Relaxed structures from a DFT study of a free-standing (001) film of 6 cation layers cut from polar orthorhombic (Pca21) HfO2; polar axis c, 1×2 cell, with 2 × (OH⁻ added on the positive face and H⁺ added on the negative face), doped with 2 Sm for Hf and 1 O vacancy per 52 Å² cell

They can include metastable forms, forms that only their symmetry keeps from distorting, and reference structures, such as a clean host or a free molecule. Many lattices were held, and may come from another functional. Learned potentials proposed many of the starting structures, and made any amorphous part.

A film (4 H, 22 Hf, 49 O and 2 Sm atoms), relaxed in r2SCAN+rVV10:
77
Lattice="5.0147 0 0 0 10.4495 0 0 0 30.7" pbc="T T F"
H 1.493 1.885 6.991
O 2.115 1.252 7.381
O 2.668 4.108 7.432
H 3.43 4.726 7.384
O 4.626 5.945 8.059
O 0.57 8.563 8.136
O 0.26 3.177 8.273
O 4.337 0.564 8.668
Hf 3.494 2.412 8.678
Hf 1.159 4.865 8.727
Hf 1.151 10.37 8.766
Hf 4.017 7.65 8.876
O 2.337 6.468 9.717
O 2.741 9.116 9.735
O 2.144 1.3 9.978
O 2.658 3.831 9.968
O 0.385 4.595 10.65
O 4.673 7.166 10.661
O 0.446 9.76 10.714
O 4.479 2.067 10.778
Hf 3.675 0.22 11.091
Hf 1.486 8.015 11.13
Hf 3.595 5.325 11.185
Hf 1.284 2.758 11.266
O 2.802 9.161 12.34
O 2.278 1.305 12.442
O 2.312 6.558 12.363
O 2.704 3.954 12.47
O 4.619 5.84 13.042
O 4.618 0.603 13.085
O 0.404 3.239 13.146
O 0.497 8.423 13.101
Hf 3.656 2.381 13.696
Hf 1.323 5.02 13.719
Hf 3.749 7.629 13.652
Hf 1.361 10.245 13.664
O 2.281 1.208 14.934
O 2.346 6.441 14.901
O 2.772 9.048 14.889
O 2.72 3.826 14.983
O 4.634 1.901 15.523
O 0.361 4.566 15.559
O 4.656 7.149 15.571
O 0.429 9.722 15.64
Hf 1.438 7.923 16.085
Hf 3.692 0.161 16.171
Hf 1.316 2.802 16.204
Hf 3.643 5.369 16.286
O 2.302 1.376 17.404
O 2.231 6.602 17.429
O 2.661 9.16 17.445
O 2.626 3.99 17.523
O 4.611 0.63 17.999
O 0.256 3.263 18.008
O 4.588 5.94 18.111
Hf 1.369 10.34 18.595
Hf 3.588 2.42 18.764
Hf 3.529 7.593 18.823
O 0.324 8.586 18.788
Hf 1.195 4.919 18.905
O 2.184 1.156 19.916
O 2.083 6.491 19.942
O 2.646 3.746 20.05
O 2.6 9.133 20.069
O 4.561 1.739 20.467
O 0.319 4.519 20.712
O 4.349 7.183 20.707
Hf 1.042 8.05 20.968
Hf 3.578 0.178 21.223
Sm 3.385 5.331 21.515
Sm 1.343 2.533 21.568
O 0.299 9.733 21.666
O 1.92 7.131 22.577
O 2.725 1.036 22.663
O 2.56 3.92 23.103
H 1.841 7.394 23.496
H 2.888 3.247 23.709

A film (4 H, 22 Hf, 49 O and 2 Sm atoms), relaxed in r2SCAN+rVV10:
77
Lattice="5.0147 0 0 0 10.4495 0 0 0 30.6" pbc="T T F"
H 1.608 1.897 6.982
O 2.223 1.268 7.387
O 2.759 4.129 7.441
H 3.52 4.748 7.389
O 4.721 5.959 8.058
O 0.639 8.597 8.116
O 0.352 3.193 8.275
O 4.433 0.595 8.723
Hf 3.585 2.441 8.688
Hf 1.248 4.881 8.737
Hf 1.248 10.386 8.771
Hf 4.106 7.664 8.873
O 2.428 6.484 9.723
O 2.83 9.132 9.723
O 2.231 1.328 9.985
O 2.75 3.851 9.978
O 0.481 4.607 10.66
O 4.768 7.176 10.653
O 0.548 9.772 10.707
O 4.57 2.111 10.815
Hf 3.781 0.244 11.08
Hf 1.578 8.027 11.131
Hf 3.695 5.341 11.191
Hf 1.392 2.777 11.289
O 2.904 9.175 12.336
O 2.388 1.323 12.445
O 2.408 6.57 12.381
O 2.801 3.983 12.48
O 4.742 0.634 13.037
O 4.72 5.831 13.044
O 0.575 8.43 13.048
O 0.547 3.257 13.218
Hf 1.455 10.225 13.636
Hf 3.798 2.384 13.67
Hf 3.83 7.638 13.666
Hf 1.436 5.07 13.756
O 2.433 1.203 14.921
O 2.434 6.447 14.942
O 2.855 9.053 14.931
O 2.867 3.836 14.965
O 4.746 1.925 15.546
O 4.794 7.072 15.451
O 0.476 9.784 15.475
O 0.516 4.521 15.744
Hf 1.521 2.705 16.087
Hf 3.776 0.153 16.231
Hf 1.439 8.012 16.158
Hf 3.771 5.417 16.266
O 2.276 1.373 17.437
O 2.707 3.931 17.523
O 2.393 6.645 17.469
O 2.721 9.251 17.535
O 0.276 8.501 17.776
O 4.675 0.834 18.002
O 4.68 5.945 18.095
Hf 1.426 5.148 18.687
Hf 1.248 10.199 18.695
Hf 3.525 2.341 18.895
Hf 3.716 7.767 18.884
O 0.28 3.44 19.011
O 2.071 1.181 19.951
O 4.851 9.372 19.996
O 2.601 3.845 20.138
O 2.038 6.438 20.06
O 2.372 8.988 20.147
O 4.464 6.909 20.647
O 4.405 1.724 20.733
Hf 1.03 2.769 21
Hf 0.947 8.048 21.253
Sm 3.532 10.388 21.616
Sm 3.348 5.332 21.67
O 0.378 4.344 21.982
O 2.073 1.808 22.572
O 0.239 9.273 22.605
O 2.21 7.133 22.73
H 1.777 1.937 23.476
H 2.057 7.463 23.618

A film (4 H, 22 Hf, 49 O and 2 Sm atoms), relaxed in r2SCAN+rVV10:
77
Lattice="5.0147 0 0 0 10.4495 0 0 0 30.7" pbc="T T F"
H 1.507 1.97 7.012
O 2.129 1.336 7.401
O 2.68 4.189 7.449
H 3.442 4.808 7.401
O 4.64 6.023 8.078
O 0.581 8.645 8.154
O 0.274 3.257 8.294
O 4.352 0.648 8.689
Hf 3.507 2.494 8.695
Hf 1.174 4.945 8.748
Hf 1.164 0.002 8.784
Hf 4.027 7.729 8.893
O 2.35 6.547 9.733
O 2.755 9.198 9.753
O 2.159 1.381 10
O 2.673 3.911 9.983
O 0.404 4.673 10.677
O 4.686 7.241 10.675
O 0.46 9.845 10.725
O 4.495 2.149 10.808
Hf 3.69 0.301 11.111
Hf 1.494 8.097 11.146
Hf 3.612 5.403 11.201
Hf 1.305 2.835 11.291
O 2.324 6.637 12.379
O 2.814 9.241 12.359
O 2.298 1.386 12.47
O 2.722 4.03 12.475
O 4.639 0.686 13.11
O 4.622 5.907 13.079
O 0.492 8.507 13.081
O 0.433 3.312 13.19
Hf 3.688 2.453 13.713
Hf 1.355 5.115 13.733
Hf 3.746 7.716 13.674
Hf 1.375 10.303 13.679
O 2.339 6.535 14.932
O 2.77 9.129 14.926
O 2.316 1.278 14.966
O 2.762 3.908 14.951
O 4.686 7.219 15.533
O 4.634 1.991 15.632
O 0.437 4.621 15.607
O 0.431 9.834 15.596
Hf 3.692 0.193 16.215
Hf 1.381 2.831 16.193
Hf 3.704 5.468 16.194
Hf 1.397 8.057 16.212
O 2.764 4.025 17.425
O 2.308 1.405 17.467
O 2.346 6.643 17.462
O 2.756 9.235 17.456
O 0.44 3.306 18.101
O 4.674 5.949 18.053
O 0.412 8.546 18.099
O 4.614 0.698 18.188
Hf 3.693 2.526 18.654
Hf 1.39 5.139 18.699
Hf 1.379 10.291 18.693
Hf 3.731 7.646 18.832
O 2.758 3.892 19.874
O 2.818 9.217 19.942
O 2.275 1.322 19.988
O 2.274 6.506 19.984
O 0.458 4.637 20.549
O 0.477 9.935 20.61
O 4.553 2.059 20.743
O 4.524 7.294 20.743
Hf 3.75 0.232 20.978
Hf 1.368 2.928 21.018
Sm 1.452 8.03 21.433
Sm 3.545 5.272 21.509
O 2.272 3.504 22.578
O 2.964 9.944 22.675
O 2.253 6.6 23.035
H 2.926 10.232 23.588
H 1.923 5.976 23.688

A film (4 H, 22 Hf, 49 O and 2 Sm atoms), relaxed in r2SCAN+rVV10:
77
Lattice="5.0147 0 0 0 10.4495 0 0 0 30.6" pbc="T T F"
H 1.58 1.993 7.025
O 2.189 1.364 7.438
O 2.722 4.231 7.505
H 3.483 4.852 7.453
O 4.681 6.06 8.095
O 0.595 8.693 8.231
O 0.322 3.291 8.347
Hf 1.215 0.051 8.833
O 4.392 0.689 8.783
Hf 3.549 2.548 8.752
Hf 1.206 4.99 8.796
Hf 4.041 7.749 8.925
O 2.371 6.588 9.782
O 2.788 9.238 9.764
O 2.197 1.443 10.028
O 2.718 3.968 10.045
O 0.429 4.73 10.716
O 4.698 7.29 10.714
O 0.544 9.921 10.816
O 4.547 2.194 10.853
Hf 3.75 0.347 11.112
Hf 1.507 8.118 11.181
Hf 1.343 2.906 11.337
Hf 3.643 5.447 11.295
O 2.85 9.276 12.337
O 2.32 6.682 12.433
O 2.385 1.442 12.457
O 2.747 4.08 12.562
O 4.656 0.684 13.234
O 0.439 3.353 13.205
O 4.645 5.966 13.152
O 0.459 8.58 13.161
Hf 1.493 10.38 13.554
Hf 3.731 2.486 13.826
Hf 1.361 5.128 13.82
Hf 3.704 7.752 13.758
O 2.55 9.173 14.893
O 2.201 1.344 14.963
O 2.367 6.454 14.991
O 2.775 3.91 15.086
O 4.708 2.056 15.613
O 0.46 4.689 15.726
O 4.453 7.427 15.657
Sm 3.696 0.121 16.335
Hf 1.431 2.794 16.3
Hf 3.693 5.492 16.305
Sm 1.365 7.994 16.523
O 0.738 10.154 17.122
O 2.809 4.056 17.629
O 2.435 6.501 17.737
O 2.581 1.501 17.759
O 2.988 9.114 18.028
O 0.383 3.258 18.069
O 4.817 6.19 18.118
Hf 1.318 5.012 18.749
Hf 1.533 10.375 18.982
Hf 3.734 2.669 19.083
Hf 3.657 7.584 19.19
O 0.445 8.606 19.418
O 4.903 0.983 19.774
O 2.369 3.841 20.124
O 2.166 6.352 20.182
O 2.47 1.376 20.297
O 4.853 3.987 20.581
O 2.692 9.125 20.599
O 4.533 6.76 21.026
Hf 1.106 7.953 21.343
Hf 3.284 5.137 21.451
Hf 3.844 0.313 21.572
Hf 1.328 2.588 21.622
O 0.171 9.418 22.245
O 4.679 1.886 22.367
O 2.272 3.952 22.677
O 2.238 6.758 22.683
O 2.208 0.865 22.755
H 1.483 0.231 22.906
H 1.988 6.505 23.575

A film (4 H, 22 Hf, 49 O and 2 Sm atoms), relaxed in r2SCAN+rVV10:
77
Lattice="5.0147 0 0 0 10.4495 0 0 0 31.2" pbc="T T F"
H 1.921 1.513 7.013
O 2.192 1.279 7.906
H 3.265 5.005 7.967
O 2.51 4.4 8.115
O 0.07 9.073 8.176
O 4.85 6.236 8.458
O 0.056 3.479 8.748
Hf 3.342 2.665 9.127
Hf 1.097 10.372 9.183
Hf 1.014 5.047 9.511
Hf 4.15 7.797 9.459
O 4.556 1.076 9.699
O 2.588 9.154 10.021
O 2.566 6.512 10.332
O 2.216 1.361 10.529
O 2.671 3.843 10.65
O 0.12 9.212 10.739
O 0.022 6.687 11.001
O 0.239 4.135 11.314
Hf 3.724 0.219 11.467
Hf 1.538 7.974 11.683
Hf 3.663 5.314 11.899
Hf 1.461 2.682 12.065
O 0.344 0.958 12.381
O 2.863 9.254 12.651
O 2.283 6.49 12.964
O 2.79 1.345 13.07
O 2.756 3.914 13.195
O 0.578 8.626 13.35
O 4.713 5.795 13.671
O 0.479 3.143 13.944
Hf 1.356 10.427 14.062
Sm 3.749 7.82 14.326
Hf 1.39 5.043 14.44
Hf 3.754 2.366 14.645
O 4.551 0.256 14.792
O 2.207 9.11 15.546
O 2.07 1.367 15.568
O 2.76 3.888 15.718
O 2.307 6.436 15.707
O 0.379 4.636 16.337
O 4.603 7.381 16.521
O 4.524 2.102 16.599
Hf 1.341 2.797 16.943
Sm 3.654 10.445 16.883
Hf 3.638 5.44 16.995
Hf 1.414 7.97 17.057
O 0.631 9.776 17.678
O 2.668 4.002 18.235
O 2.334 1.369 18.282
O 2.199 6.519 18.3
O 2.835 8.964 18.496
O 0.339 3.225 18.88
O 4.583 5.95 18.922
Hf 3.569 2.477 19.466
Hf 1.234 4.977 19.534
Hf 1.407 10.236 19.525
Hf 3.591 7.556 19.778
O 4.627 0.728 20.025
O 0.399 8.485 20.005
O 2.681 3.82 20.745
O 2.249 1.339 20.839
O 2.195 6.349 20.825
O 2.633 9.142 21.086
O 0.241 4.362 21.417
O 4.465 6.92 21.717
Hf 3.829 0.316 21.993
Hf 1.101 7.97 21.975
Hf 3.449 5.195 22.091
Hf 1.484 2.74 22.208
O 4.737 1.964 22.528
O 0.131 9.49 22.726
O 2.219 6.795 23.324
O 2.39 1.063 23.368
O 2.513 4 23.364
H 2.812 1.414 24.161
H 1.948 6.473 24.187

A film (4 H, 22 Hf, 49 O and 2 Sm atoms), relaxed in r2SCAN+rVV10:
77
Lattice="5.0147 0 0 0 10.4495 0 0 0 30.8" pbc="T T F"
H 4.107 5.699 6.992
H 1.379 2.297 7.794
O 4.147 6.148 7.839
O 2.116 1.625 7.866
O 0.17 3.371 8.247
O 1.325 8.669 8.255
O 4.401 0.357 8.617
Sm 3.957 8.21 8.863
Sm 1.09 5.336 9.043
Hf 3.772 2.303 9.056
Hf 1.306 10.441 9.093
O 2.773 3.895 10.082
O 2.54 6.66 10.225
O 2.345 1.306 10.398
O 2.714 9.296 10.365
O 4.984 6.968 10.54
O 0.304 9.643 10.817
O 4.766 1.899 10.872
O 0.389 4.495 10.992
Hf 1.457 2.839 11.525
Hf 3.696 5.464 11.452
Hf 1.476 8.026 11.459
Hf 3.719 0.215 11.583
O 2.805 4.017 12.734
O 2.369 1.402 12.849
O 2.379 6.614 12.765
O 2.806 9.215 12.841
O 4.727 5.959 13.306
O 4.727 0.699 13.421
O 0.472 3.301 13.446
O 0.447 8.531 13.352
Hf 1.402 5.079 14.014
Hf 3.761 7.68 14.042
Hf 3.752 2.464 14.062
Hf 1.418 10.28 14.066
O 2.371 1.249 15.336
O 2.786 3.878 15.296
O 2.384 6.462 15.295
O 2.812 9.081 15.372
O 4.702 1.952 15.911
O 0.443 4.58 15.929
O 4.743 7.14 15.852
O 0.453 9.786 15.897
Hf 1.412 2.806 16.545
Hf 3.746 0.185 16.568
Hf 3.724 5.433 16.574
Hf 1.412 7.998 16.55
O 2.373 1.404 17.828
O 2.774 4.006 17.822
O 2.372 6.638 17.841
O 2.814 9.249 17.98
O 4.752 0.758 18.349
O 0.409 8.485 18.273
O 0.415 3.321 18.428
O 4.664 5.98 18.483
Hf 1.363 5.101 19.041
Hf 3.731 2.427 19.053
Hf 1.364 10.264 19.057
Hf 3.761 7.743 19.232
O 2.348 1.241 20.339
O 2.704 3.83 20.28
O 2.287 6.406 20.338
O 4.967 9.495 20.384
O 2.477 9.109 20.71
O 0.254 4.419 21.041
O 4.753 1.772 21.074
O 4.601 7.034 21.093
Hf 3.772 0.11 21.633
Hf 1.503 2.803 21.572
Hf 3.462 5.297 21.578
Hf 0.966 8.221 21.795
O 2.531 4.029 22.805
O 2.307 1.16 22.859
O 2.257 6.926 22.881
O 4.89 9.444 22.907
H 2.376 1.297 23.808
H 2.144 6.666 23.8

A film (4 H, 22 Hf, 49 O and 2 Sm atoms), relaxed in r2SCAN+rVV10:
77
Lattice="5.0147 0 0 0 10.4495 0 0 0 30.3" pbc="T T F"
H 3.587 0.005 7.011
O 3.069 0.814 7.217
O 2.775 4.839 7.192
H 3.519 5.482 7.253
O 4.761 9.173 7.533
O 0.784 3.176 7.951
O 4.781 6.294 8.062
Sm 3.584 2.812 8.18
Sm 1.074 0.313 8.394
Hf 1.237 5.07 8.547
Hf 4.035 8.007 8.898
O 2.336 6.672 9.613
O 2.549 9.288 9.623
O 2.419 1.49 9.813
O 2.643 4.057 9.825
O 4.876 1.692 10.108
O 0.085 9.486 10.171
O 0.26 4.511 10.383
O 4.685 7.136 10.674
Hf 3.619 0.29 10.945
Hf 1.341 2.823 10.975
Hf 3.601 5.428 11.037
Hf 1.429 8.085 11.021
O 2.734 9.235 12.234
O 2.289 1.387 12.286
O 2.711 3.985 12.307
O 2.251 6.595 12.258
O 4.665 0.717 12.79
O 0.365 3.293 12.883
O 0.417 8.551 12.919
O 4.584 5.863 12.978
Hf 3.661 2.459 13.537
Hf 3.704 7.669 13.509
Hf 1.344 10.315 13.534
Hf 1.321 5.051 13.553
O 2.313 1.253 14.807
O 2.709 3.863 14.819
O 2.305 6.477 14.783
O 2.763 9.096 14.808
O 4.654 1.942 15.359
O 4.659 7.17 15.358
O 0.408 9.816 15.384
O 0.382 4.573 15.461
Hf 3.688 0.185 16.043
Hf 1.351 8.015 16.013
Hf 1.344 2.798 16.058
Hf 3.653 5.446 16.057
O 2.324 1.403 17.309
O 2.718 4.014 17.323
O 2.302 6.647 17.32
O 2.752 9.251 17.44
O 0.35 8.491 17.75
O 4.696 0.77 17.821
O 0.36 3.316 17.935
O 4.596 5.982 17.967
Hf 1.3 5.11 18.524
Hf 1.301 10.264 18.53
Hf 3.668 2.433 18.55
Hf 3.698 7.745 18.704
O 2.277 1.246 19.82
O 2.635 3.837 19.772
O 2.218 6.413 19.821
O 4.902 9.506 19.859
O 2.412 9.113 20.178
O 0.183 4.425 20.536
O 4.68 1.778 20.555
O 4.533 7.041 20.567
Hf 3.703 0.113 21.111
Hf 1.433 2.811 21.058
Hf 3.392 5.304 21.067
Hf 0.9 8.225 21.266
O 2.239 1.162 22.34
O 2.46 4.035 22.294
O 2.192 6.936 22.361
O 4.822 9.444 22.381
H 2.311 1.297 23.289
H 2.08 6.687 23.283

A film (4 H, 22 Hf, 49 O and 2 Sm atoms), relaxed in r2SCAN+rVV10:
77
Lattice="5.0147 0 0 0 10.4495 0 0 0 30.8" pbc="T T F"
H 2.35 0.424 6.976
O 2.832 4.759 7.705
H 3.626 5.358 7.728
O 2.492 0.793 7.85
O 0.088 9.726 8.087
O 4.932 6.22 8.242
O 0.738 3.175 8.511
Sm 3.563 2.721 8.64
Hf 1.256 5.044 9.027
Sm 4.011 8.062 9.057
Hf 1.117 0.269 9.379
O 2.256 6.619 10.165
O 2.465 9.374 10.227
O 2.715 4.019 10.32
O 2.503 1.511 10.352
O 4.968 1.599 10.6
O 0.089 9.527 10.809
O 0.289 4.521 10.911
O 4.659 7.12 11.078
Hf 1.373 2.876 11.492
Hf 3.598 5.457 11.524
Hf 1.38 8.014 11.536
Hf 3.619 0.259 11.556
O 2.261 1.385 12.82
O 2.696 3.986 12.824
O 2.244 6.582 12.798
O 2.715 9.208 12.788
O 4.638 0.711 13.359
O 0.34 3.288 13.387
O 4.579 5.875 13.477
O 0.389 8.526 13.454
Hf 3.676 7.657 14.048
Hf 3.639 2.464 14.076
Hf 1.298 5.046 14.07
Hf 1.329 10.287 14.069
O 2.286 1.243 15.339
O 2.68 3.856 15.347
O 2.278 6.462 15.32
O 2.733 9.085 15.353
O 4.623 1.939 15.898
O 4.631 7.155 15.898
O 0.379 9.803 15.917
O 0.347 4.559 15.974
Hf 3.661 0.178 16.577
Hf 1.316 2.79 16.588
Hf 3.627 5.435 16.593
Hf 1.322 8.001 16.551
O 2.295 1.394 17.843
O 2.687 4.004 17.855
O 2.274 6.637 17.859
O 2.726 9.242 17.978
O 0.323 8.481 18.286
O 4.669 0.761 18.356
O 0.33 3.31 18.464
O 4.569 5.972 18.503
Hf 3.641 2.423 19.082
Hf 1.272 5.1 19.062
Hf 1.275 10.254 19.065
Hf 3.671 7.736 19.24
O 2.611 3.827 20.306
O 2.253 1.236 20.354
O 2.192 6.404 20.359
O 4.878 9.495 20.394
O 2.388 9.103 20.714
O 4.657 1.768 21.09
O 0.159 4.415 21.069
O 4.508 7.031 21.103
Hf 3.679 0.102 21.646
Hf 1.409 2.799 21.593
Hf 3.368 5.294 21.602
Hf 0.876 8.214 21.801
O 2.436 4.024 22.828
O 2.216 1.153 22.875
O 2.168 6.926 22.898
O 4.797 9.434 22.917
H 2.289 1.29 23.824
H 2.06 6.682 23.821

A film (4 H, 22 Hf, 49 O and 2 Sm atoms), relaxed in r2SCAN+rVV10:
77
Lattice="5.0147 0 0 0 10.4495 0 0 0 30" pbc="T T F"
H 3.808 0.353 6.982
H 3.828 5.261 7.046
O 3.356 4.368 7.114
O 3.31 1.2 7.181
O 4.716 9.452 7.28
O 4.684 6.552 7.395
O 0.708 2.784 7.682
Sm 1.24 5.056 7.943
Sm 1.194 0.47 8.072
Hf 3.839 2.797 8.388
Hf 4.109 8.059 8.53
O 2.489 6.73 9.324
O 2.601 9.338 9.352
O 2.543 1.563 9.622
O 2.532 4.056 9.573
O 4.961 1.583 9.882
O 0.004 4.212 9.854
O 0.127 9.429 9.938
O 4.913 6.938 10.144
Hf 3.659 0.211 10.706
Hf 1.35 2.837 10.736
Hf 3.613 5.447 10.684
Hf 1.489 8.064 10.68
O 2.289 1.339 12.036
O 2.722 3.975 12.031
O 2.301 6.576 11.967
O 2.777 9.183 11.975
O 4.675 0.685 12.558
O 0.36 3.298 12.591
O 4.65 5.868 12.598
O 0.429 8.512 12.605
Hf 3.735 7.635 13.235
Hf 3.664 2.427 13.262
Hf 1.349 5.044 13.275
Hf 1.363 10.265 13.255
O 2.322 1.22 14.542
O 2.727 3.832 14.547
O 2.344 6.442 14.509
O 2.78 9.06 14.542
O 4.666 1.917 15.088
O 4.7 7.116 15.066
O 0.42 9.773 15.107
O 0.397 4.542 15.171
Hf 1.375 7.981 15.742
Hf 3.706 0.157 15.765
Hf 1.359 2.765 15.781
Hf 3.676 5.406 15.791
O 2.341 1.372 17.039
O 2.324 6.615 17.049
O 2.734 3.981 17.052
O 2.772 9.221 17.169
O 4.716 0.738 17.546
O 0.369 8.458 17.474
O 0.375 3.289 17.658
O 4.618 5.951 17.695
Hf 3.687 2.399 18.276
Hf 1.32 5.077 18.256
Hf 1.322 10.233 18.256
Hf 3.72 7.716 18.434
O 2.3 1.212 19.549
O 2.657 3.803 19.501
O 2.239 6.381 19.552
O 4.924 9.47 19.585
O 2.435 9.079 19.905
O 4.705 1.743 20.284
O 0.206 4.392 20.266
O 4.556 7.007 20.295
Hf 3.727 0.078 20.839
Hf 1.457 2.776 20.788
Hf 3.415 5.27 20.795
Hf 0.925 8.188 20.992
O 2.484 4 22.022
O 2.264 1.128 22.069
O 2.216 6.901 22.091
O 4.848 9.409 22.108
H 2.336 1.262 23.018
H 2.106 6.655 23.013
